Relaxed structures: amorphous In42Sn24Hf22Zn12 oxide

A learned potential made each cell by melting and quenching, and DFT then relaxed it at 0 K.

A cell of the glass, with its volume free (Hf8In16O63Sn9Zn5), relaxed in r2SCAN+rVV10:
101
Lattice="10.8773 0 0 0 10.8773 0 0 0 10.8773" pbc="T T T"
O 5.456 2.6 0.109
O 3.922 7.779 0.134
O 6.616 5.58 0.223
O 1.181 4.335 0.428
O 9.134 6.193 0.49
O 7.503 8.553 0.506
Zn 6.129 0.912 0.619
O 0.205 1.447 0.649
Hf 2.555 6.034 0.7
O 8.838 3.54 0.992
O 8.048 0.538 1.124
O 0.627 6.846 1.232
Hf 1.843 2.602 1.365
In 5.31 4.244 1.382
Sn 7.572 6.812 1.68
Sn 9.47 1.788 1.802
In 10.416 5.081 1.852
In 0.277 8.912 1.933
O 3.255 4.075 2.113
In 4.121 8.771 2.144
O 2.284 9.822 2.115
O 5.649 0.002 2.344
In 7.515 9.701 2.289
O 3.159 6.802 2.436
O 0.055 3.152 2.645
O 6.121 8.027 2.682
O 8.978 8.195 2.683
O 10.324 0.043 2.93
O 6.396 5.471 2.857
O 2.418 1.838 3.073
O 5.962 3.106 3.167
O 8.869 5.632 3.235
O 8.444 2.068 3.611
In 1.673 0.072 3.779
Sn 6.306 1.259 3.847
O 0.77 8.282 3.826
In 3.702 3.258 4.08
Hf 7.757 4.144 4.062
O 0.611 5.6 4.074
Sn 2.21 6.901 4.198
O 3.944 8.272 4.322
O 7.541 10.541 4.301
In 5.433 6.636 4.381
In 9.833 7.365 4.478
O 4.473 1.333 4.663
In 0.306 3.557 4.728
Sn 9.455 0.388 4.799
O 3.604 5.426 4.861
O 0.272 1.445 5.096
O 6.762 4.997 5.5
O 9.827 9.331 5.464
O 9.308 4.04 5.568
O 6.835 2.121 5.723
O 2.155 3.172 5.689
O 2.348 10.714 5.659
Zn 6.828 9.604 5.823
O 6.286 7.724 5.89
O 2.087 7.597 6.055
In 3.614 9.209 6.195
O 4.71 3.515 6.34
O 9.1 6.895 6.415
Sn 4.844 1.411 6.646
O 5.283 10.379 6.588
O 9.131 0.52 6.723
Sn 3.099 4.624 6.82
In 1.429 1.233 6.961
Zn 10.017 5.294 7.029
Hf 6.767 3.664 7.093
O 1.18 5.288 7.268
Sn 7.388 7.238 7.502
O 7.723 9.313 7.49
Hf 9.807 9.424 7.486
O 3.855 6.188 7.844
O 3.341 1.156 7.949
Hf 2.062 7.317 8.008
O 0.615 10.477 7.994
Zn 9.193 1.676 8.195
O 0.173 7.936 8.221
O 5.727 2.29 8.3
O 6.796 5.441 8.271
O 3.169 8.935 8.265
O 8.221 3.255 8.448
O 0.251 2.205 8.548
O 2.88 3.69 8.631
O 6.043 8.027 8.924
O 10.009 5.294 9.063
O 8.736 7.842 9.089
In 0.896 4.114 9.173
O 9.073 10.734 9.25
Sn 4.073 2.341 9.508
In 5.153 6.291 9.591
Zn 4.406 9.218 9.649
Hf 7.455 9.51 9.642
O 1.578 6.453 9.794
In 0.273 0.208 9.914
In 8.251 4.569 10.088
Hf 10.478 7.227 10.086
O 5.744 10.539 10.051
O 4.02 4.964 10.675
O 2.726 1.637 10.759
O 10.854 9.149 10.793

A cell of the glass, with its volume free (Hf9In16O64Sn9Zn4), relaxed in r2SCAN+rVV10:
102
Lattice="10.8976 0 0 0 10.8976 0 0 0 10.8976" pbc="T T T"
Sn 2.249 2.153 0.166
Zn 4.694 7.769 0.519
Hf 10.019 0.3 0.694
O 4.014 2.656 0.932
O 6.607 4.457 0.934
O 2.802 7.99 0.856
O 6.219 8.85 0.852
O 0.82 3.207 1.125
Sn 6.804 2.484 1.21
O 8.572 7.405 1.182
O 2.809 0.344 1.259
O 9.686 4.534 1.338
O 0.448 9.52 1.332
O 5.929 0.674 1.354
In 4.359 4.604 1.517
O 8.609 1.861 1.801
O 0.636 6.643 1.797
In 8.061 5.602 2.075
O 4.739 6.534 2.121
O 8.853 10.183 2.192
O 0.033 0.922 2.443
In 10.04 8.156 2.418
O 2.5 4.866 2.489
In 6.668 9.809 2.608
In 4.316 1.23 2.734
Hf 0.442 4.673 2.734
Sn 1.572 10.565 2.725
In 2.634 7.045 2.823
O 5.597 2.961 2.891
O 4.783 10.208 3.45
Hf 9.148 0.923 3.558
O 9.808 6.074 3.582
O 2.134 8.964 3.687
O 7.064 5.236 3.842
O 2.542 0.99 3.868
Zn 5.601 6.609 3.905
O 6.862 8.087 3.886
O 10.659 3.276 4.171
O 1.344 5.888 4.445
O 7.606 10.692 4.383
O 9.691 8.573 4.526
O 8.021 2.252 4.722
Sn 6.325 3.586 4.672
O 3.812 7.119 4.678
O 10.594 0.461 5
In 3.886 9.28 5.015
In 1.256 2.061 5.118
O 5.347 1.883 5.279
O 2.765 3.471 5.294
Hf 10.598 6.711 5.37
O 4.997 4.876 5.517
Hf 7.606 8.62 5.64
Hf 2.982 5.394 5.722
In 9.381 3.322 6.029
O 0.973 8.472 6.019
Hf 6.862 0.763 6.103
Sn 10.367 9.748 6.193
O 5.92 9.88 6.224
O 7.317 3.967 6.511
O 9.708 5.296 6.486
O 8.445 10.242 6.698
O 2.336 1.065 6.762
O 6.495 7.453 6.778
O 9.405 7.836 6.838
In 3.925 2.408 6.862
Zn 6.311 5.627 6.851
O 1.26 6.099 6.96
O 3.472 9.272 7.04
O 0.247 2.747 7.056
O 3.74 6.652 7.362
O 8.238 1.733 7.464
Sn 2.124 7.894 7.528
O 3.114 4.201 7.732
O 5.649 1.611 7.819
O 10.798 10.691 7.923
Zn 1.092 4.4 8.014
In 5.294 8.72 8.138
Hf 1.172 1.312 8.342
In 9.308 6.185 8.356
Sn 7.105 3.114 8.47
O 5.825 4.62 8.526
In 8.75 0.108 8.719
Sn 4.151 5.492 8.98
O 8.723 4.148 9.106
O 6.837 9.973 9.169
O 3.149 1.513 9.344
O 7.79 7.056 9.283
O 1.438 8.149 9.346
O 1.016 3.023 9.512
O 0.053 5.464 9.587
O 5.011 7.18 9.61
O 4.128 9.772 9.721
In 5.189 0.608 9.843
O 6.696 2.071 10.141
O 9.539 1.696 10.151
O 0.931 0.483 10.371
O 9.245 9.772 10.359
Hf 10.176 3.643 10.501
Sn 7.709 8.488 10.545
O 3.079 5.175 10.601
In 2.258 9.7 10.639
In 1.448 6.56 10.789

A cell of the glass, with its volume free (Hf8In16O63Sn9Zn5), relaxed in r2SCAN+rVV10:
101
Lattice="10.8435 0 0 0 10.8435 0 0 0 10.8435" pbc="T T T"
In 1.19 0.461 0.114
O 7.239 4.93 0.198
O 6.742 2.385 0.304
In 4.527 9.44 0.52
In 2.872 6.554 0.605
Sn 8.503 3.416 1.041
In 0.78 4.116 0.99
O 8.581 7.312 1.08
O 8.759 1.322 1.204
O 2.949 10.727 1.225
O 1.379 2.195 1.288
O 6.074 10.793 1.359
Hf 6.603 6.67 1.496
O 4.968 5.471 1.747
O 3.173 8.166 1.747
O 0.119 10.268 1.688
O 4.448 2.849 1.89
O 9.904 4.377 2.207
O 2.242 5.179 2.16
O 0.243 7.392 2.282
Hf 6.202 1.748 2.362
O 5.922 8.305 2.353
In 2.844 1.509 2.595
O 7.305 3.41 2.704
In 1.671 9.255 2.699
Hf 9.422 0.226 2.837
Sn 9.211 7.504 2.992
O 8.352 9.276 3.056
Sn 3.917 4.449 3.164
O 7.685 6.214 3.205
O 7.484 0.676 3.475
Zn 1.32 6.201 3.618
Hf 6.337 9.745 3.643
O 10.362 1.704 3.838
O 4.946 0.836 3.853
Zn 10.132 3.582 3.946
O 2.04 0.104 3.997
O 2.656 3.087 3.975
O 4.38 9.078 4.435
In 7.251 4.667 4.47
O 10.385 10.022 4.542
O 5.268 3.848 4.598
O 1.604 8 4.578
O 3.328 5.75 4.676
O 0.517 4.906 4.878
O 9.493 7.275 5.028
O 8.803 3.689 5.367
In 3.518 10.783 5.414
In 0.454 0.829 5.496
Zn 5.605 1.961 5.487
Sn 3.46 7.629 5.457
O 6.822 9.137 5.482
O 6.215 6.246 5.601
In 1.986 3.706 5.838
Sn 10.758 8.655 5.905
O 7.171 0.872 5.995
O 2.152 1.628 6.415
Sn 7.584 7.572 6.407
In 10.399 5.713 6.598
Hf 5.102 4.85 6.666
Sn 8.195 2.333 6.8
O 6.413 3.336 6.768
O 3.059 9.174 6.762
O 4.647 0.786 6.953
O 10.152 1.795 6.977
O 8.423 5.867 7.009
O 3.882 6.575 7.119
O 0.806 7.387 7.192
O 9.055 8.919 7.161
O 0.49 10.147 7.226
O 3.468 3.777 7.298
In 6.35 10.386 7.464
O 0.688 4.346 7.652
O 6.475 8.262 8.005
Hf 3.287 1.735 8.327
O 8.7 3.373 8.426
O 7.976 0.632 8.489
O 5.94 5.324 8.465
Hf 1.956 9.039 8.453
Sn 9.702 10.184 8.657
Sn 10.629 2.764 8.764
Zn 2.264 4.668 8.917
In 4.842 7.082 8.908
In 7.958 5.193 9.003
O 2.457 0.023 9.132
O 1.736 2.742 9.327
O 8.997 6.917 9.347
O 4.546 2.453 9.542
O 10.496 0.921 9.617
O 5.662 10.39 9.634
O 0.308 9.002 9.711
O 3.243 8.178 9.766
Zn 7.561 8.163 9.783
O 3.742 5.336 10.011
O 8.532 9.733 10.299
Hf 7.23 0.459 10.49
O 10.012 3.689 10.513
O 1.058 5.871 10.554
O 5.864 7.64 10.669
In 5.204 3.923 10.773
In 10.385 7.333 10.811

A cell of the glass, with its volume free (Hf8In16O62Sn9Zn4), relaxed in r2SCAN+rVV10:
99
Lattice="10.9187 0 0 0 10.9187 0 0 0 10.9187" pbc="T T T"
O 4.965 1.049 0.245
In 6.322 4.689 0.359
In 3.314 10.463 0.379
O 7.399 10.841 0.539
O 1.572 3.577 0.684
In 6.054 7.912 0.997
Hf 9.277 9.855 0.965
O 9.606 1.25 1.11
In 0.775 1.391 1.14
Hf 3.738 2.912 1.148
O 4.859 6.179 1.122
O 10.404 7.963 1.061
Hf 8.977 6.465 1.31
O 7.988 8.381 1.43
O 2.798 1.209 1.556
Sn 6.346 1.069 1.742
O 0.272 10.282 1.709
Sn 1.217 8.449 1.927
O 5.611 2.951 2.04
O 7.504 5.074 2.082
O 3.055 9.277 2.196
O 10.281 5.062 2.349
O 2.002 6.523 2.321
Sn 1.227 4.415 2.615
O 3.264 4.207 2.66
Sn 3.969 6.339 2.899
O 0.76 2.406 3.13
O 5.461 7.955 3.11
O 5.401 10.871 3.057
O 7.676 1.512 3.188
Zn 9.672 1.805 3.205
O 8.926 6.987 3.378
In 7.117 3.712 3.582
O 0.659 8.546 3.89
Hf 4.075 9.555 3.875
O 7.907 9.398 4.309
O 9.173 3.361 4.422
Sn 9.659 5.384 4.359
In 7.108 7.437 4.438
O 0.844 5.03 4.524
O 4.794 5.519 4.491
O 3.348 7.707 4.566
O 10.423 0.576 4.688
In 6.777 0.218 4.759
In 9.919 9.39 4.78
O 2.743 10.804 4.768
Zn 1.371 7.075 4.928
Hf 1.409 1.374 5.018
Zn 4.281 3.671 4.992
O 7.647 5.398 5.039
O 6.071 2.892 5.193
O 2.62 2.925 5.33
O 5.124 10.158 5.63
O 10.346 6.792 5.658
O 7.959 0.616 6.307
In 9.253 2.153 6.285
Sn 4.161 6.774 6.309
O 6.09 7.293 6.341
O 0.343 2.601 6.456
In 1.451 4.374 6.538
O 2.226 6.28 6.603
In 6.636 4.398 6.653
O 9.696 9.073 6.831
O 4.48 4.676 6.864
Hf 3.596 10.491 6.898
O 1.828 0.596 7.037
O 3.277 8.629 7.206
O 8.487 3.687 7.412
Sn 10.335 7.272 7.562
In 8.531 10.346 7.965
O 10.867 5.311 8.079
O 9.959 1.01 8.21
O 8.591 6.701 8.237
Hf 0.889 1.742 8.42
O 2.062 3.495 8.535
In 6.581 7.225 8.523
O 4.302 0.098 8.646
O 4.482 6.802 8.56
O 0.764 8.246 8.565
O 6.599 5.066 8.655
O 6.896 9.24 8.702
In 3.931 4.742 8.863
O 7.318 1 8.957
Hf 8.719 4.805 9.084
In 2.695 7.735 9.123
O 10.494 3.091 9.546
Sn 5.963 10.717 9.729
Zn 0.516 9.735 9.76
Sn 0.791 4.678 9.931
O 2.379 5.831 9.931
O 9.539 9.944 9.975
O 1.384 0.641 10.064
In 8.857 1.758 10.099
O 7.884 3.55 10.484
O 4.578 3.745 10.489
O 10.005 5.56 10.611
O 7.364 6.49 10.723
O 2.021 8.891 10.783
O 4.973 9.234 10.761

A cell of the glass, with its volume free (Hf8In16O63Sn9Zn5), relaxed in r2SCAN+rVV10:
101
Lattice="10.8191 0 0 0 10.8191 0 0 0 10.8191" pbc="T T T"
In 7.601 3.516 0.011
O 10.253 9.79 0.014
In 6.072 7.7 0.223
In 4.574 4.613 0.385
In 8.358 10.705 0.414
Zn 4.026 10.595 0.528
In 2.153 2.526 0.753
O 2.284 9.558 0.753
O 0.483 6.459 1.209
O 5.965 3.206 1.261
O 9.017 4.304 1.329
O 3.155 6.937 1.286
O 7.655 8.709 1.261
O 5.826 6.014 1.369
O 6.624 0.335 1.508
In 9.543 7.674 1.604
Hf 0.576 10.719 1.605
O 2.939 4.235 1.664
O 4.967 9.046 1.666
O 3.858 1.238 1.883
O 9.538 0.718 2.045
O 1.251 1.636 2.402
Sn 3.143 8.598 2.434
Hf 1.818 5.682 2.454
Sn 5.685 1.739 2.629
O 10.622 9.099 2.633
Sn 6.598 9.495 2.815
Sn 9.193 4.503 3.331
O 9.014 6.559 3.297
O 2.08 10.085 3.335
O 0.408 4.723 3.367
In 5.572 6.195 3.434
O 1.75 7.399 3.686
In 2.782 1.335 3.781
O 7.298 2.036 3.775
Sn 9.05 0.96 4.03
O 4.263 7.979 4.013
O 8.189 9.945 3.967
O 5.453 10.685 3.997
O 6.782 7.804 4.13
O 4.703 2.616 4.229
O 7.13 4.945 4.19
O 3.593 5.408 4.151
O 9.671 2.807 4.37
Sn 0.653 9.066 4.436
O 1.774 2.958 5.091
O 10.718 0.074 5.167
Zn 0.583 4.497 5.34
Hf 8.321 6.913 5.272
In 6.734 3.246 5.383
O 9.535 5.192 5.433
Sn 3.108 7.04 5.362
O 10.198 7.987 5.547
In 3.599 3.81 5.552
O 2.671 0.723 5.706
In 6.493 9.92 5.672
O 8.138 0.405 6.129
O 1.941 8.624 6.065
O 1.683 5.959 6.394
Zn 9.403 9.752 6.373
O 7.77 8.461 6.627
Hf 1.22 1.725 6.746
O 4.507 6.508 6.651
O 7.38 5.71 6.847
O 8.069 3.012 6.941
O 5.249 3.777 6.856
Zn 3.068 10.069 6.861
O 4.907 9.538 7.01
O 0.274 3.647 7.342
Sn 9.182 4.579 7.363
O 2.907 2.953 7.508
Sn 0.66 7.448 7.479
O 9.72 6.497 7.747
O 6.045 1.126 7.811
In 8.182 1.253 8.02
Hf 5.675 5.656 7.968
O 10.221 9.091 8.047
O 2.064 0.458 8.097
O 10.394 1.04 8.132
Hf 4.702 2.465 8.583
In 2.054 4.442 8.749
In 8.43 7.946 8.703
O 1.846 8.705 8.706
Hf 5.558 10.114 8.788
O 6.56 7.042 9.134
O 1.158 6.266 9.194
Hf 0.642 10.332 9.203
O 9.028 4.185 9.347
O 7.502 9.906 9.309
O 5.976 3.929 9.358
O 3.941 5.767 9.41
Zn 10.365 2.361 9.748
O 4.557 0.732 9.76
O 4.574 8.778 9.934
O 8.467 1.689 10.1
O 3.457 3.153 10.051
In 2.791 7.514 10.11
O 0.79 3.719 10.341
In 10.313 5.41 10.523
O 9.018 7.04 10.508
O 0.933 1.006 10.636

A cell of the glass, with its volume free (Hf9In16O64Sn9Zn4), relaxed in r2SCAN+rVV10:
102
Lattice="10.8964 0 0 0 10.8964 0 0 0 10.8964" pbc="T T T"
Hf 6.395 6.631 0.346
In 7.855 10.154 0.345
O 5.947 0.021 0.425
Hf 4.465 3.516 0.526
In 3.049 8.279 0.522
O 0.424 3.952 0.599
Zn 0.037 10.332 0.644
O 8.017 8.025 0.651
O 1.008 1.114 1.093
O 3.868 1.351 1.148
O 7.757 5.25 1.22
Sn 1.539 5.5 1.473
O 1.491 9.399 1.536
O 9.023 2.816 1.57
Zn 9.178 6.699 1.65
O 5.983 2.757 1.674
O 9.329 10.46 1.743
O 3.405 4.551 1.837
O 5.419 6.907 2.073
O 4.088 9.864 2.166
Hf 2.449 0.256 2.403
Hf 5.602 0.826 2.39
In 0.235 2.712 2.375
O 2.581 7.067 2.411
Sn 7.502 3.718 2.605
O 10.826 6.642 2.582
Zn 8.906 1.024 2.831
O 6.798 10.099 2.955
O 1.19 4.435 3.192
In 5.302 8.608 3.272
In 4.14 5.784 3.359
In 1.006 8.317 3.362
O 1.935 1.881 3.454
O 7.27 1.916 3.672
O 8.82 4.842 3.688
O 7.204 7.622 3.94
O 4.427 0.859 4.048
O 6.199 4.737 3.956
O 1.531 10.228 4.029
O 10.089 2.081 4.089
In 10.737 5.388 4.415
O 9.974 8.648 4.406
Sn 8.01 9.329 4.54
O 4.199 7.556 4.687
O 8.909 0.106 4.778
Sn 7.652 5.953 4.877
O 3.61 4.667 4.997
In 0.166 0.437 5.12
In 2.261 3.107 5.054
O 1.324 7.594 5.51
O 6.114 10.035 5.6
Hf 8.182 1.803 5.709
O 0.574 4.09 5.784
O 9.446 6.279 5.833
Hf 4.705 0.6 6.007
In 5.311 4.039 5.981
O 6.262 2.152 6.328
Hf 3.24 8.05 6.346
Sn 10.348 8.068 6.341
O 1.384 1.573 6.421
O 8.808 3.538 6.523
O 6.72 5.551 6.546
O 8.259 8.636 6.486
O 3.239 10.075 6.544
O 3.804 2.38 6.55
O 9.847 1.315 6.823
O 0.072 9.89 7.089
Hf 10.814 3.039 7.337
O 7.759 0.4 7.381
O 5.124 8.016 7.414
Sn 6.614 9.402 7.531
O 4.657 4.604 7.923
O 2.677 6.909 7.911
In 1.759 10.887 7.919
In 8.189 5.026 7.952
O 1.663 3.954 8.091
O 10.454 7.257 8.185
O 5.349 0.029 8.261
Sn 3.433 3.131 8.447
Hf 9.52 0.078 8.521
O 10.167 4.492 8.718
In 6.894 1.799 8.835
In 4.575 6.478 8.803
In 1.028 5.841 8.918
O 2.824 1.289 9.047
O 0.149 1.423 8.996
O 7.905 9.302 9.088
O 7.55 6.539 9.315
O 7.724 3.598 9.394
O 5.064 2.284 9.69
Sn 9.175 7.75 9.705
O 10.251 9.535 9.917
O 2.929 9.797 9.937
O 8.419 0.898 9.989
Sn 4.32 0.315 10.102
O 2.8 3.519 10.349
Zn 1.276 2.268 10.403
O 4.91 7.786 10.417
O 5.292 5.106 10.561
In 9.277 4.149 10.736
O 2.03 6.481 10.668
O 10.051 6.284 10.769
